Relaxed structures from a DFT study of these cases:
- an O vacancy with added N near the interface of amorphous SiO2 on amorphous InGaZnO4
- an O vacancy near the interface of amorphous SiO2 on amorphous InGaZnO4

They can include metastable forms and reference structures, such as a clean host or a free molecule. Learned potentials proposed many of the starting structures, and made any amorphous part.

A periodic cell (Ga20In20NO149Si35Zn20, charge +2, net moment 1 μB), relaxed in r2SCAN:
245
Lattice="11 0 0 0 11 0 0 0 26.3236" pbc="T T T"
Si 9.278 10.108 0.119
O 7.584 9.99 0.21
O 6.683 1.911 0.37
O 4.59 10.31 0.357
O 9.728 0.572 0.483
O 1.552 7.477 0.539
Zn 8.802 2.176 0.639
O 4.615 3.785 0.564
Zn 0.475 5.793 0.58
Ga 6.248 0.189 0.738
O 2.061 2.567 0.743
O 1.892 10.434 0.809
In 5.43 5.811 0.92
O 9.586 5.996 1.088
O 6.769 7.411 1.173
O 9.981 9.063 1.181
Zn 2.992 3.957 1.93
Ga 0.848 8.849 1.853
In 8.729 7.564 2.042
In 1.764 1.089 2.179
O 9.108 3.181 2.256
O 1.061 4.826 2.27
Zn 4.481 9.566 2.446
O 6.074 10.947 2.527
O 4.322 5.507 2.675
O 2.503 8.57 2.833
Ga 10.671 3.744 2.966
O 3.414 0.052 3.227
O 6.059 3.007 3.173
O 10.803 7.61 3.172
O 0.633 10.433 3.165
O 3.203 2.663 3.384
O 0.586 2.24 3.596
Zn 7.885 2.6 3.596
Zn 3.555 7.11 3.594
Ga 5.571 4.647 3.795
O 8.127 8.611 3.811
In 4.975 1.353 3.87
Zn 0.719 6.053 3.916
Zn 7.327 10.386 3.94
O 7.052 5.775 4.035
O 4.998 8.401 3.978
Ga 2.184 9.973 4.143
O 8.55 0.88 4.317
O 10.227 4.713 4.566
In 10.637 0.684 4.715
Zn 6.606 7.565 4.654
O 2.387 6.261 4.904
In 9.919 8.318 4.95
Ga 2.434 2.35 5.031
O 5.986 0.043 5.272
O 1.823 0.646 5.42
O 4.799 4.765 5.459
O 7.306 3.235 5.623
In 8.253 5.175 5.654
O 2.722 9.109 5.662
O 4.236 2.114 5.814
Zn 4.887 9.409 5.791
O 10.847 9.898 5.847
O 1.84 3.667 6.246
Ga 3.132 5.058 6.2
O 0.218 7.069 6.168
Zn 10.819 3.772 6.265
O 8.615 7.246 6.321
In 7.914 1.296 6.4
O 10.14 1.944 6.356
Ga 1.951 7.622 6.447
O 6.084 7.979 6.632
Ga 5.609 3.555 6.685
O 8.257 10.311 6.99
Ga 4.507 0.989 7.301
In 1.975 10.553 7.258
O 9.471 4.869 7.397
O 3.175 6.505 7.366
Ga 7.606 8.654 7.545
O 4.259 10.199 7.53
O 6.086 1.848 7.639
O 6.625 4.983 7.588
Zn 10.059 9.96 7.645
Ga 10.111 6.754 7.651
O 4.02 4.017 7.872
Zn 5.283 6.677 7.888
O 1.614 8.654 8.137
O 2.862 1.311 8.192
Zn 10.393 1.757 8.341
O 8.467 2.218 8.433
Ga 2.461 3.082 8.425
O 0.332 0.067 8.564
Ga 7.964 4.061 8.594
O 9.368 8.289 8.564
O 0.632 3.259 8.813
O 0.437 6.161 8.854
O 6.94 9.125 9.254
In 2.347 7.041 9.367
O 4.445 7.639 9.42
Ga 6.754 1.5 9.45
In 4.88 9.624 9.591
Ga 10.828 4.666 9.717
Zn 4.893 4.242 9.768
O 5.156 0.644 9.913
O 6.63 3.345 9.909
O 8.979 4.742 10.034
Zn 0.978 9.697 9.996
O 3.22 3.078 10.229
O 3.498 5.621 10.539
O 6.334 6.034 10.539
In 8.611 9.154 10.519
O 2.864 10.113 10.627
O 7.863 0.823 10.793
In 3.225 1.113 10.796
O 1.451 8.04 11.059
O 10.386 10.297 11.056
Ga 7.972 5.798 11.272
Ga 4.83 6.75 11.255
O 0.602 4.987 11.366
Zn 2.438 4.298 11.494
O 9.106 7.229 11.543
O 9.985 2.538 11.612
In 7.93 2.808 11.689
Ga 10.799 0.908 11.822
O 4.777 8.456 12.017
O 1.445 1.685 12.118
In 0.247 6.965 12.321
O 5.925 2.42 12.417
O 7.507 9.293 12.37
Zn 7.644 0.169 12.608
O 7.693 4.629 12.675
In 2.794 8.976 12.663
O 3.771 0.804 12.823
Zn 10.859 3.874 12.775
O 4.555 5.665 13.063
Si 5.187 1.349 13.422
O 2.219 6.9 13.386
Zn 8.553 7.986 13.396
O 2.399 4.209 13.46
Ga 5.807 9.07 13.5
O 10.313 5.668 13.64
O 10.363 8.544 13.555
O 10.336 0.356 13.742
O 6.019 10.98 13.671
O 8.154 1.687 13.762
In 5.895 4.148 13.806
Si 3.122 5.658 13.909
O 1.494 10.004 13.871
In 2.491 2.087 13.992
O 6.871 7.709 14.341
Si 10.975 9.842 14.294
N 10.291 3.09 14.493
O 4.176 9.086 14.515
Si 9.494 1.53 14.606
O 4.696 2.415 14.559
Si 9.923 5.516 15.18
O 9.486 3.867 15.268
O 6.408 5.215 15.417
O 3.425 5.651 15.495
O 8.715 6.47 15.619
Si 7.071 6.638 15.601
O 10.35 9.782 15.798
O 1.859 1.892 15.859
O 0.186 5.62 16.137
Si 4.078 9.611 16.069
O 9.556 1.194 16.16
O 5.388 10.517 16.308
O 2.758 10.479 16.389
O 7.856 10.447 16.789
Si 9.445 10.695 16.808
O 4.453 3.714 16.938
Si 2.415 0.939 17.039
Si 3.632 5.09 17.015
O 6.599 7.352 16.96
O 4.168 8.402 17.125
Si 6.466 0.096 17.345
O 6.297 1.719 17.34
O 2.158 4.893 17.671
Si 0.633 5.427 17.679
O 3.734 1.431 17.848
Si 4.951 2.494 17.866
Si 5.258 7.469 17.872
O 4.504 6.05 17.984
O 1.263 0.838 18.149
O 0.509 6.909 18.317
O 10 10.575 18.298
O 10.644 4.41 18.46
O 6.268 10.619 18.874
Si 10.984 0.608 19.078
O 10.115 1.956 19.277
O 5.265 3.069 19.35
O 5.755 8.072 19.298
O 2.513 7.983 19.663
Si 10.383 3.466 19.76
Si 1.038 7.319 19.778
Si 5.761 9.566 19.977
O 4.22 9.844 20.389
O 0.44 -0.001 20.488
O 3.128 4.143 20.452
O 0.069 8.385 20.512
Si 4.696 3.835 20.642
O 1.149 5.968 20.647
O 0.698 3.416 20.694
O 9.136 4.004 20.663
O 5.383 5.289 20.896
Si 3.252 8.68 20.931
Si 1.737 4.553 21.136
O 6.598 9.706 21.345
Si 0.584 9.669 21.379
O 4.021 7.515 21.755
O 2.113 9.382 21.836
O 4.92 2.94 21.968
Si 5.042 6.316 22.101
Si 8.803 3.918 22.246
O 7.502 3.006 22.512
O 6.449 6.97 22.509
O 1.898 4.687 22.732
O 10.751 9.866 22.725
O 6.002 0.816 22.921
O 8.538 5.391 22.916
O 8.883 8.036 22.853
Si 6.659 10.343 22.852
Si 6.062 2.417 22.98
O 10.122 3.388 23.018
O 8.244 10.582 23.139
Si 7.876 6.839 23.209
O 4.392 5.459 23.344
Si 9.377 9.48 23.426
Si 2.928 5.018 23.916
O 5.989 9.405 23.975
O 5.726 2.924 24.491
Si 10.537 3.424 24.585
O 0.698 2.323 24.823
O 2.948 3.657 24.811
O 2.422 6.316 24.767
O 7.647 6.869 24.833
O 9.643 9.436 25.016
O 2.827 9.082 25.134
O 2.958 0.911 25.219
O 10.895 4.914 25.188
Si 2.194 2.36 25.449
O 9.111 3.173 25.362
In 8.725 5.262 25.722
Si 2.771 7.561 25.746
In 6.306 8.378 25.671
Si 3.051 10.461 25.982
Si 5.909 3.23 26.064
O 4.337 7.317 26.249
O 6.867 4.545 26.32

A periodic cell (Ga20In20NO149Si35Zn20, charge +2, net moment 1 μB), relaxed in r2SCAN:
245
Lattice="11 0 0 0 11 0 0 0 26.3236" pbc="T T T"
Si 9.315 10.087 0.124
O 4.733 10.267 0.13
O 7.625 9.961 0.205
O 6.727 1.886 0.401
O 9.758 0.551 0.513
O 1.567 7.462 0.513
Zn 8.836 2.156 0.613
O 4.658 3.74 0.574
Zn 0.456 5.785 0.575
Ga 6.282 0.154 0.734
O 2.172 2.493 0.744
O 2.068 10.393 0.822
In 5.417 5.788 0.897
O 9.545 6.016 0.996
O 6.623 7.48 1.171
O 10.012 9.035 1.18
In 8.617 7.576 1.872
Ga 0.946 8.746 1.858
Zn 3.034 3.872 1.96
In 1.901 0.999 2.198
O 9.076 3.227 2.203
O 1.087 4.732 2.192
O 6.075 10.811 2.513
O 4.332 5.416 2.672
Zn 4.641 9.39 2.663
O 2.761 8.463 2.82
Ga 10.722 3.619 2.869
O 0.019 7.493 3.075
O 6.036 2.861 3.184
O 0.755 10.252 3.155
O 3.522 10.944 3.332
O 0.496 2.038 3.371
Zn 7.884 2.497 3.486
O 3.176 2.558 3.457
Zn 3.714 7.001 3.727
O 8.184 8.566 3.666
Ga 5.584 4.536 3.776
O 7.046 5.653 3.921
Zn 0.856 5.919 3.853
Zn 7.435 10.307 3.855
In 5.044 1.226 3.999
Ga 2.278 9.821 4.133
O 8.584 0.844 4.259
O 5.169 8.251 4.272
O 10.399 4.538 4.515
In 10.674 0.612 4.662
In 9.995 8.184 4.752
O 2.45 6.158 4.934
Zn 6.867 7.432 4.869
Ga 2.568 2.228 5.169
O 6.214 10.928 5.292
O 1.76 0.587 5.436
O 4.803 4.604 5.447
In 8.438 4.962 5.366
O 7.331 3.174 5.601
O 2.662 9.026 5.712
O 10.563 9.85 5.76
O 4.27 1.898 5.928
O 8.622 6.981 5.853
Zn 5.076 9.336 5.966
O 0.206 7.022 6.097
O 10.129 1.87 6.34
O 1.893 3.572 6.317
Zn 10.887 3.682 6.322
Ga 3.198 5.002 6.284
In 7.918 1.238 6.359
Ga 1.919 7.515 6.456
Ga 5.682 3.541 6.727
O 6.259 7.982 6.961
O 9.464 4.794 7.306
In 2.049 10.501 7.254
O 3.037 6.421 7.435
Ga 10.018 6.652 7.494
O 8.194 10.553 7.543
O 6.168 1.87 7.626
Zn 10.056 9.834 7.611
O 4.279 10.175 7.555
Ga 4.543 0.997 7.652
O 6.608 4.937 7.688
O 4.034 3.934 7.884
Ga 7.548 8.865 7.924
O 1.555 8.659 8.18
O 2.776 1.278 8.268
Zn 10.373 1.686 8.336
O 9.247 8.148 8.3
Ga 2.408 3.078 8.404
Zn 5.691 6.636 8.351
O 0.32 0.014 8.48
O 8.53 2.258 8.5
Ga 7.989 4.063 8.609
O 0.574 3.254 8.788
O 0.378 6.177 8.77
Ga 6.857 1.5 9.426
In 2.297 6.995 9.374
O 4.376 7.66 9.464
O 6.884 9.117 9.643
O 5.088 0.72 9.682
Ga 10.788 4.708 9.659
In 4.793 9.63 9.736
Zn 4.877 4.158 9.785
Zn 0.898 9.622 9.926
O 6.649 3.319 9.961
O 8.959 4.884 9.978
O 3.164 3.09 10.218
O 6.286 6.125 10.426
O 3.487 5.611 10.544
O 2.801 10.114 10.62
In 3.102 1.129 10.784
O 7.746 0.761 10.88
In 8.395 9.687 10.932
O 10.382 10.368 10.906
O 1.355 8.036 11.062
Ga 7.923 5.862 11.236
O 0.538 5.014 11.329
Ga 4.778 6.784 11.285
Zn 2.389 4.323 11.474
O 9.878 2.542 11.626
O 8.977 7.307 11.688
In 7.825 2.727 11.829
Ga 10.709 0.899 11.92
O 1.374 1.687 12.028
O 4.76 8.558 12.008
O 5.827 2.47 12.428
In 0.123 6.95 12.363
O 7.561 4.673 12.601
Zn 10.819 3.846 12.699
In 2.704 9.029 12.679
O 3.703 0.812 12.795
O 7.584 9.511 12.85
O 4.505 5.748 13.041
Si 5.072 1.421 13.432
O 2.356 4.255 13.421
O 2.151 6.947 13.373
O 9.948 0.121 13.473
Ga 5.741 9.195 13.54
Zn 8.487 7.905 13.561
O 10.286 5.451 13.678
O 10.375 8.426 13.72
O 1.353 10.178 13.741
O 5.969 0.131 13.808
Zn 7.932 0.21 13.786
In 5.812 4.196 13.805
Si 3.061 5.699 13.88
In 2.294 2.097 13.975
O 8.145 2.12 14.093
N 10.877 2.658 14.249
Si 10.84 9.907 14.194
O 6.59 7.68 14.301
O 4.534 2.507 14.52
O 4.059 9.206 14.49
Si 9.325 2.545 15.116
Si 9.747 5.473 15.214
O 8.599 6.633 15.344
O 6.337 5.203 15.448
O 3.384 5.667 15.461
Si 6.932 6.663 15.543
O 9.085 4.052 15.617
O 10.361 10.057 15.749
O 1.921 1.972 15.931
Si 3.995 9.645 16.074
O 0.001 5.737 16.165
O 9.621 1.544 16.327
O 5.338 10.499 16.324
O 2.692 10.508 16.448
O 7.853 10.726 16.474
Si 9.45 10.972 16.722
O 6.558 7.355 16.944
O 4.352 3.719 16.963
Si 3.551 5.106 16.989
Si 2.37 0.972 17.109
O 4.108 8.385 17.063
Si 6.461 0.157 17.25
O 6.22 1.763 17.287
O 2.058 4.925 17.601
Si 0.55 5.508 17.663
Si 5.202 7.474 17.837
O 3.694 1.43 17.94
Si 4.892 2.519 17.883
O 4.431 6.064 17.959
O 1.181 0.881 18.186
O 0.544 6.982 18.324
O 9.851 10.719 18.25
O 10.569 4.514 18.488
O 6.442 10.587 18.76
Si 10.87 0.682 19.087
O 5.728 8.092 19.245
O 10.035 2.049 19.314
O 5.302 3.088 19.346
O 2.587 8.066 19.632
Si 10.329 3.56 19.777
Si 1.132 7.363 19.767
Si 5.847 9.595 19.89
O 4.319 9.94 20.315
O 3.118 4.027 20.417
O 0.287 0.027 20.488
O 0.152 8.395 20.531
Si 4.699 3.843 20.632
O 1.299 6.006 20.616
O 0.66 3.479 20.677
O 9.12 4.125 20.721
O 5.285 5.345 20.845
Si 3.326 8.8 20.881
Si 1.766 4.548 21.103
O 6.7 9.72 21.249
Si 0.612 9.717 21.363
O 4.075 7.641 21.748
O 2.183 9.557 21.738
O 4.974 2.987 21.975
Si 5.03 6.375 22.067
Si 8.828 3.952 22.303
O 6.493 6.926 22.439
O 7.541 3.021 22.547
O 1.926 4.65 22.702
O 10.83 9.822 22.75
O 6.063 0.811 22.838
Si 6.736 10.341 22.767
O 8.911 8.023 22.877
Si 6.101 2.408 22.972
O 10.166 3.395 23.02
O 8.552 5.387 23.084
O 8.317 10.584 23.083
Si 7.861 6.869 23.249
O 4.38 5.523 23.317
Si 9.429 9.474 23.422
Si 2.933 5.022 23.891
O 6.067 9.366 23.85
O 5.755 2.854 24.502
Si 10.585 3.406 24.587
O 2.369 6.315 24.713
O 0.75 2.318 24.841
O 2.984 3.671 24.807
O 7.579 6.925 24.86
O 9.69 9.454 25.01
O 2.84 9.063 25.081
O 3.001 0.893 25.163
O 10.915 4.9 25.185
O 9.15 3.141 25.344
Si 2.26 2.346 25.443
In 8.719 5.249 25.614
In 6.181 8.445 25.637
Si 2.761 7.544 25.692
Si 3.144 10.441 25.916
Si 5.948 3.195 26.068
O 4.317 7.256 26.168
O 6.885 4.532 26.289

A periodic cell (Ga20In20NO149Si35Zn20, charge +3), relaxed in r2SCAN:
245
Lattice="11 0 0 0 11 0 0 0 26.3236" pbc="T T T"
Si 9.332 10.103 0.12
O 4.74 10.275 0.093
O 7.642 9.975 0.23
O 6.734 1.893 0.419
O 9.802 0.56 0.49
Zn 0.48 5.789 0.527
O 1.581 7.471 0.507
Zn 8.864 2.152 0.551
O 4.651 3.747 0.565
Ga 6.276 0.157 0.722
O 2.144 2.503 0.718
O 2.081 10.392 0.823
In 5.413 5.797 0.887
O 9.579 6.03 0.97
O 6.63 7.481 1.148
O 10.041 9.05 1.166
In 8.634 7.587 1.81
Ga 0.941 8.761 1.836
Zn 3.031 3.882 1.929
O 9.133 3.272 2.112
In 1.902 1.012 2.174
O 1.11 4.763 2.17
O 6.031 10.81 2.5
O 4.321 5.44 2.664
Zn 4.611 9.4 2.669
Ga 10.747 3.65 2.84
O 2.759 8.474 2.818
O 0.019 7.535 3.08
O 6.018 2.877 3.17
O 0.727 10.266 3.167
Zn 7.875 2.565 3.323
O 0.547 2.089 3.402
O 3.177 2.561 3.417
O 3.493 10.957 3.355
O 8.167 8.579 3.583
Zn 3.692 7.007 3.734
Ga 5.567 4.549 3.76
Zn 0.861 5.959 3.81
Zn 7.466 10.344 3.775
O 7.045 5.649 3.854
In 5.04 1.234 3.977
O 8.559 0.932 4.117
Ga 2.257 9.822 4.129
O 5.155 8.257 4.304
O 10.404 4.583 4.489
In 10.625 0.643 4.599
Zn 6.88 7.446 4.714
In 9.95 8.238 4.72
O 2.42 6.17 4.943
Ga 2.481 2.195 5.093
In 8.446 5 5.322
O 6.277 10.948 5.281
O 4.788 4.614 5.438
O 1.658 0.568 5.472
O 7.337 3.25 5.588
O 2.573 9.039 5.715
O 10.039 9.997 5.739
O 8.566 7.011 5.823
O 4.175 1.837 5.85
Zn 5.169 9.351 5.967
O 0.152 7.148 6.101
In 7.923 1.251 6.216
O 10.085 1.904 6.272
O 1.871 3.544 6.299
Zn 10.855 3.705 6.273
Ga 3.164 4.987 6.257
Ga 1.888 7.527 6.486
Ga 5.728 3.611 6.709
O 6.265 8.114 7.133
O 9.457 4.869 7.34
In 2.046 10.508 7.285
Ga 4.565 1.002 7.511
O 6.163 1.909 7.495
O 2.927 6.355 7.462
Ga 9.941 6.755 7.459
O 4.27 10.181 7.512
Zn 9.999 9.946 7.635
O 6.609 5.004 7.686
O 4.03 3.913 7.857
O 7.954 10.821 7.888
Ga 7.518 8.996 8.106
O 1.58 8.675 8.189
O 2.837 1.276 8.296
Zn 10.405 1.719 8.251
Ga 2.392 3.076 8.349
Zn 5.719 6.653 8.344
O 9.217 8.276 8.286
O 0.293 0.023 8.545
O 8.586 2.337 8.455
Ga 7.982 4.09 8.581
O 0.572 3.29 8.758
O 0.259 6.316 8.809
Ga 7.078 1.3 9.134
In 2.252 7.029 9.381
O 4.375 7.623 9.457
O 5.243 0.64 9.599
Ga 10.764 4.762 9.571
In 4.803 9.583 9.639
Zn 4.849 4.146 9.71
O 6.584 3.245 9.79
O 6.911 9.101 9.871
Zn 0.891 9.75 10.008
O 8.947 4.716 10.092
O 3.095 3.084 10.216
O 3.457 5.606 10.526
O 6.286 6.063 10.454
In 3.399 1.136 10.604
O 2.85 10.166 10.648
O 7.875 0.867 10.799
O 1.342 8.11 11.087
O 0.569 5.01 11.238
In 8.342 9.841 11.152
Ga 7.907 5.798 11.284
Ga 4.764 6.727 11.267
O 10.372 10.48 11.267
Zn 2.424 4.327 11.504
In 7.536 2.74 11.599
O 8.954 7.233 11.745
O 4.711 8.461 12.018
Ga 10.65 0.899 12.338
O 5.566 2.479 12.286
In 0.113 6.934 12.275
O 0.986 2.103 12.499
O 7.473 4.564 12.623
O 3.422 0.967 12.728
Zn 0.043 3.841 12.697
In 2.68 9.021 12.668
O 9.45 2.518 12.752
O 4.469 5.674 13.053
O 7.617 9.529 13.112
Si 4.896 1.39 13.306
O 2.143 6.965 13.391
O 5.699 0.015 13.481
O 2.289 4.283 13.483
Ga 5.695 9.035 13.507
O 10.409 5.434 13.611
Zn 8.475 7.81 13.587
O 10.356 8.396 13.7
In 5.737 4.098 13.848
O 1.313 10.156 13.817
Si 3.044 5.721 13.911
O 9.913 0.141 14.005
In 2.326 2.188 14.184
Zn 7.478 0.061 14.339
O 6.561 7.511 14.262
O 7.493 1.983 14.384
Si 8.965 2.551 14.359
Si 10.898 9.717 14.406
O 4.519 2.389 14.544
O 4.068 9.127 14.521
N 10.281 1.458 14.937
Si 9.807 5.369 15.107
O 9.228 3.853 15.229
O 8.609 6.472 15.278
O 6.358 5.061 15.484
O 3.402 5.664 15.485
Si 6.942 6.527 15.522
O 10.417 9.65 15.963
O 1.916 2.024 16.112
Si 4.112 9.67 16.066
O 10.978 5.608 16.152
O 5.511 10.528 16.173
O 10.165 1.185 16.259
O 2.831 10.572 16.418
O 7.968 10.786 16.462
Si 9.582 10.732 16.829
O 6.625 7.272 16.911
O 4.355 3.703 16.997
Si 3.565 5.104 17.017
O 4.279 8.489 17.134
Si 2.435 0.963 17.199
Si 6.519 0.174 17.26
O 6.262 1.762 17.337
O 2.069 4.934 17.615
Si 0.546 5.482 17.659
Si 5.301 7.453 17.848
Si 4.931 2.526 17.935
O 4.454 6.087 17.946
O 3.763 1.409 18.025
O 1.271 0.69 18.279
O 0.529 6.98 18.273
O 9.867 10.656 18.378
O 10.567 4.503 18.486
O 6.5 10.501 18.706
Si 10.932 0.643 19.167
O 10.115 2.03 19.247
O 5.866 8.022 19.258
O 5.356 3.105 19.378
O 2.6 8.038 19.582
Si 1.133 7.361 19.721
Si 10.354 3.538 19.769
Si 5.911 9.537 19.883
O 4.368 9.874 20.237
O 3.145 4.049 20.401
O 0.18 8.419 20.485
O 0.272 0.053 20.607
O 1.28 5.994 20.558
O 0.691 3.465 20.657
Si 4.72 3.844 20.662
O 9.121 4.069 20.687
Si 3.352 8.767 20.829
O 5.329 5.332 20.867
Si 1.781 4.557 21.081
O 6.746 9.732 21.233
Si 0.65 9.693 21.391
O 4.084 7.614 21.709
O 2.234 9.549 21.691
O 4.959 2.969 21.997
Si 5.049 6.37 22.077
Si 8.829 3.947 22.278
O 7.534 3.033 22.531
O 6.495 6.95 22.451
O 1.936 4.686 22.675
O 6.108 0.809 22.829
O 10.907 9.724 22.799
Si 6.803 10.352 22.755
O 8.922 8.019 22.859
Si 6.11 2.405 22.98
O 10.177 3.397 22.977
O 8.561 5.391 23.027
O 8.394 10.594 23.026
Si 7.877 6.864 23.239
O 4.388 5.526 23.323
Si 9.462 9.453 23.418
O 6.151 9.377 23.844
Si 2.933 5.029 23.884
O 5.766 2.84 24.512
Si 10.582 3.405 24.549
O 2.369 6.318 24.71
O 0.74 2.31 24.804
O 2.973 3.669 24.783
O 7.603 6.908 24.851
O 9.667 9.442 25.01
O 2.837 9.07 25.065
O 2.991 0.895 25.151
O 10.92 4.889 25.16
O 9.132 3.143 25.279
Si 2.244 2.346 25.419
In 8.726 5.235 25.619
In 6.203 8.445 25.624
Si 2.768 7.552 25.681
Si 3.146 10.445 25.901
Si 5.951 3.197 26.076
O 4.327 7.266 26.147
O 6.887 4.533 26.3

A periodic cell (Ga20In20NO149Si35Zn20, charge +2, net moment 1 μB), relaxed in r2SCAN:
245
Lattice="11 0 0 0 11 0 0 0 26.3236" pbc="T T T"
O 6.851 4.532 0.004
Si 9.259 10.114 0.134
O 7.566 9.988 0.237
O 6.659 1.901 0.392
O 4.568 10.317 0.395
O 9.707 0.575 0.514
O 1.541 7.48 0.544
O 4.593 3.778 0.561
Zn 0.454 5.802 0.586
Zn 8.776 2.181 0.661
O 2.028 2.581 0.734
Ga 6.237 0.18 0.781
O 1.854 10.435 0.801
In 5.417 5.804 0.917
O 9.566 6.001 1.104
O 6.76 7.402 1.177
O 9.964 9.057 1.182
Zn 2.96 3.973 1.915
Ga 0.821 8.859 1.852
In 8.706 7.572 2.068
In 1.71 1.1 2.159
O 9.074 3.179 2.282
O 1.035 4.84 2.277
Zn 4.448 9.562 2.454
O 6.066 10.958 2.579
O 4.303 5.504 2.667
O 2.455 8.58 2.846
Ga 10.641 3.762 2.973
O 3.373 0.061 3.179
O 6.043 3.036 3.171
O 10.756 7.619 3.186
O 0.596 10.449 3.161
O 3.153 2.67 3.355
O 0.545 2.246 3.586
Zn 7.858 2.617 3.639
Zn 3.503 7.097 3.56
In 4.917 1.39 3.796
Ga 5.568 4.677 3.799
O 8.087 8.655 3.837
Zn 0.685 6.07 3.933
O 4.969 8.361 3.943
O 7.073 5.783 4.018
Ga 2.152 10.006 4.144
Zn 7.24 10.414 4.08
O 8.487 0.892 4.401
O 10.212 4.727 4.578
Zn 6.588 7.559 4.635
In 10.616 0.699 4.709
O 2.363 6.273 4.902
Ga 2.432 2.369 5.026
In 9.89 8.349 4.96
O 5.715 0.018 5.331
O 1.847 0.655 5.405
O 4.828 4.842 5.471
O 7.311 3.258 5.635
O 4.284 2.215 5.747
In 8.242 5.202 5.677
O 2.695 9.118 5.656
Zn 4.777 9.257 5.792
O 10.842 9.923 5.835
O 1.859 3.691 6.226
Ga 3.142 5.087 6.191
O 0.199 7.094 6.167
Zn 10.846 3.818 6.28
O 8.607 7.271 6.346
O 10.198 1.972 6.364
In 8.035 1.394 6.494
Ga 1.927 7.639 6.459
O 6.082 7.95 6.614
Ga 5.597 3.562 6.685
O 8.249 10.33 6.944
Ga 4.678 0.84 6.985
In 2.03 10.584 7.288
O 9.489 4.895 7.403
O 3.166 6.529 7.359
Ga 7.602 8.672 7.522
O 6.126 1.793 7.632
O 6.65 4.987 7.59
Zn 10.069 9.995 7.635
O 4.279 10.132 7.55
Ga 10.115 6.78 7.666
O 4.056 4.053 7.866
Zn 5.306 6.658 7.901
O 3.018 1.306 8.049
O 1.619 8.67 8.144
Zn 10.459 1.792 8.371
Ga 2.544 3.027 8.39
O 8.535 2.262 8.454
O 0.361 0.089 8.559
Ga 7.979 4.075 8.61
O 9.395 8.331 8.561
O 0.706 3.275 8.792
O 0.445 6.179 8.858
O 6.949 9.12 9.232
In 2.366 7.036 9.367
O 4.462 7.62 9.427
Ga 6.701 1.481 9.467
In 4.883 9.614 9.589
Ga 10.862 4.663 9.702
Zn 4.906 4.242 9.771
O 6.635 3.332 9.897
O 9.007 4.74 10.041
Zn 0.983 9.681 9.988
O 5.189 0.591 10.057
O 3.25 3.042 10.209
O 3.514 5.6 10.539
O 6.354 6.025 10.543
In 8.623 9.152 10.503
O 2.857 10.106 10.63
O 7.888 0.824 10.755
In 3.256 1.094 10.829
O 10.403 10.291 11.048
O 1.467 8.025 11.059
Ga 7.994 5.795 11.277
Ga 4.845 6.734 11.261
O 0.625 4.973 11.357
Zn 2.451 4.262 11.474
O 9.124 7.228 11.536
O 10.011 2.524 11.594
In 7.955 2.798 11.669
Ga 10.827 0.897 11.821
O 4.784 8.443 12.02
O 1.467 1.687 12.129
In 0.261 6.951 12.316
O 7.513 9.287 12.347
O 5.942 2.406 12.414
Zn 7.637 0.166 12.565
O 7.714 4.612 12.668
In 2.802 8.962 12.664
Zn 10.88 3.859 12.764
O 3.783 0.79 12.858
O 4.576 5.657 13.06
Si 5.209 1.341 13.43
O 2.423 4.195 13.447
O 2.234 6.886 13.383
Zn 8.565 7.994 13.384
Ga 5.816 9.066 13.496
O 10.328 5.654 13.631
O 10.378 8.533 13.551
O 10.355 0.345 13.736
O 8.173 1.674 13.734
O 6.044 10.971 13.673
In 5.919 4.138 13.801
Si 3.14 5.645 13.901
O 1.507 9.989 13.877
In 2.513 2.087 14.01
O 6.889 7.712 14.335
Si 10.987 9.831 14.293
N 10.302 3.078 14.481
O 4.188 9.083 14.516
Si 9.505 1.518 14.59
O 4.729 2.413 14.566
Si 9.934 5.504 15.17
O 9.495 3.856 15.254
O 6.417 5.216 15.409
O 3.435 5.635 15.489
O 8.728 6.46 15.609
Si 7.085 6.637 15.594
O 10.351 9.773 15.793
O 1.874 1.892 15.875
O 9.556 1.185 16.145
O 0.195 5.607 16.131
Si 4.087 9.61 16.069
O 5.391 10.525 16.309
O 2.765 10.473 16.393
O 7.858 10.443 16.79
Si 9.447 10.689 16.8
O 4.454 3.705 16.945
Si 3.639 5.085 17.013
O 6.613 7.35 16.955
Si 2.425 0.932 17.05
O 4.182 8.4 17.124
Si 6.471 0.094 17.349
O 6.305 1.718 17.353
O 2.164 4.901 17.674
Si 0.636 5.424 17.675
O 3.743 1.421 17.862
Si 4.955 2.49 17.876
Si 5.272 7.463 17.867
O 4.518 6.046 17.976
O 1.272 0.826 18.161
O 0.499 6.908 18.31
O 10.004 10.573 18.29
O 10.65 4.407 18.46
O 6.273 10.611 18.877
Si 10.984 0.604 19.077
O 10.118 1.954 19.27
O 5.764 8.063 19.296
O 5.264 3.068 19.36
O 2.502 7.978 19.657
Si 10.382 3.463 19.758
Si 1.027 7.318 19.772
Si 5.76 9.557 19.976
O 4.216 9.835 20.376
O 3.123 4.148 20.454
O 0.06 8.383 20.511
O 0.421 10.997 20.494
Si 4.689 3.836 20.649
O 1.135 5.965 20.639
O 0.693 3.413 20.7
O 9.131 3.994 20.659
O 5.381 5.288 20.905
Si 3.244 8.677 20.922
Si 1.729 4.555 21.135
Si 0.576 9.665 21.381
O 6.586 9.695 21.351
O 4.01 7.512 21.751
O 2.109 9.383 21.828
O 4.903 2.942 21.978
Si 5.033 6.318 22.105
Si 8.79 3.919 22.241
O 7.486 3.01 22.511
O 6.436 6.978 22.52
O 1.888 4.699 22.73
O 10.751 9.854 22.735
O 5.992 0.814 22.911
O 8.527 5.397 22.897
O 8.871 8.04 22.867
Si 6.655 10.344 22.851
Si 6.051 2.415 22.981
O 10.101 3.39 23.026
O 8.242 10.591 23.124
Si 7.866 6.838 23.211
O 4.383 5.463 23.349
Si 9.368 9.487 23.43
Si 2.918 5.022 23.916
O 5.996 9.414 23.989
O 5.72 2.909 24.498
Si 10.519 3.422 24.591
O 0.684 2.321 24.813
O 2.936 3.657 24.804
O 2.413 6.317 24.773
O 7.638 6.856 24.837
O 9.618 9.459 25.023
O 2.827 9.085 25.144
O 2.949 0.914 25.231
O 10.876 4.913 25.198
Si 2.178 2.364 25.443
O 9.099 3.167 25.378
In 8.71 5.258 25.742
In 6.306 8.372 25.675
Si 2.762 7.562 25.752
Si 3.035 10.464 25.996
Si 5.891 3.218 26.071
O 4.328 7.318 26.256
